Relaxed surfaces of InGaO2 (R-3m)

Miller indices refer to the conventional cell with roughly a = 3.0 Å, c = 19.7 Å. A slab's termination, or an adsorbate's site, needn't be the most stable one. Unless it was free, the lattice is the bulk crystal's, which may come from another functional.

A (0001) slab with H added as an adsorbate (8 Ga, 1 H, 8 In and 16 O atoms), relaxed in RPBE with the first 22 atoms held:
33
Lattice="3.0657 5.31 0 -3.0657 5.31 0 0 0 27.6946" pbc="T T F"
In 0 1.425 6.384
In 0 6.735 6.384
O 0 0.049 8.233
O 0 5.359 8.233
O -1.533 7.908 8.181
O 1.533 7.908 8.181
Ga 0 3.547 9.191
Ga 0 8.857 9.191
Ga -1.533 6.19 9.326
Ga 1.533 6.19 9.326
O 0 1.79 10.312
O -1.533 4.401 10.259
O 1.533 4.401 10.259
O 0 7.1 10.312
In 0 1.777 12.609
In -1.533 4.418 12.585
In 1.533 4.418 12.585
In 0 7.087 12.609
O 0 1.794 14.936
O -1.533 4.405 14.883
O 1.533 4.405 14.883
O 0 7.104 14.936
Ga 1.532 2.653 15.925
Ga -3.033 5.283 15.872
Ga -0.031 5.283 15.878
Ga -1.531 2.722 15.969
O 0.041 3.578 16.983
O -1.534 6.147 16.954
O 1.532 6.24 16.985
O -0.041 8.887 16.983
H 1.528 6.267 17.962
In 1.577 3.59 19.011
In -1.535 5.548 19.183

A (0001) slab with H added as an adsorbate (8 Ga, 1 H, 8 In and 16 O atoms), relaxed in RPBE with the first 22 atoms held:
33
Lattice="3.0657 5.31 0 -3.0657 5.31 0 0 0 27.6946" pbc="T T F"
In 0 1.425 6.384
In 0 6.735 6.384
O 0 0.049 8.233
O 0 5.359 8.233
O -1.533 7.908 8.181
O 1.533 7.908 8.181
Ga 0 3.547 9.191
Ga 0 8.857 9.191
Ga -1.533 6.19 9.326
Ga 1.533 6.19 9.326
O 0 1.79 10.312
O -1.533 4.401 10.259
O 1.533 4.401 10.259
O 0 7.1 10.312
In 0 1.777 12.609
In -1.533 4.418 12.585
In 1.533 4.418 12.585
In 0 7.087 12.609
O 0 1.794 14.936
O -1.533 4.405 14.883
O 1.533 4.405 14.883
O 0 7.104 14.936
Ga 0 5.343 15.84
Ga -1.477 7.965 15.936
Ga 1.477 7.965 15.936
Ga 0 10.594 15.957
O 0 8.855 16.947
O 0 3.544 16.994
O -1.519 6.178 16.964
O 1.519 6.178 16.964
H 0 3.587 17.967
In -1.533 6.112 19.216
In 1.533 6.112 19.216

A (0001) slab (8 Ga, 8 In and 16 O atoms), relaxed in RPBE with the first 22 atoms held:
32
Lattice="3.0657 5.31 0 -3.0657 5.31 0 0 0 27.6946" pbc="T T F"
In 0 1.425 6.384
In 0 6.735 6.384
O 0 0.049 8.233
O 0 5.359 8.233
O -1.533 7.908 8.181
O 1.533 7.908 8.181
Ga 0 3.547 9.191
Ga 0 8.857 9.191
Ga -1.533 6.19 9.326
Ga 1.533 6.19 9.326
O 0 1.79 10.312
O -1.533 4.401 10.259
O 1.533 4.401 10.259
O 0 7.1 10.312
In 0 1.777 12.609
In -1.533 4.418 12.585
In 1.533 4.418 12.585
In 0 7.087 12.609
O 0 1.794 14.936
O -1.533 4.405 14.883
O 1.533 4.405 14.883
O 0 7.104 14.936
Ga 0 0.006 15.866
Ga 0 5.315 15.866
Ga -1.533 7.958 16.002
Ga 1.533 7.958 16.002
O 0 3.598 17.013
O -1.533 6.145 16.959
O 1.533 6.145 16.959
O 0 8.908 17.014
In -1.533 4.764 18.804
In 1.533 4.764 18.804
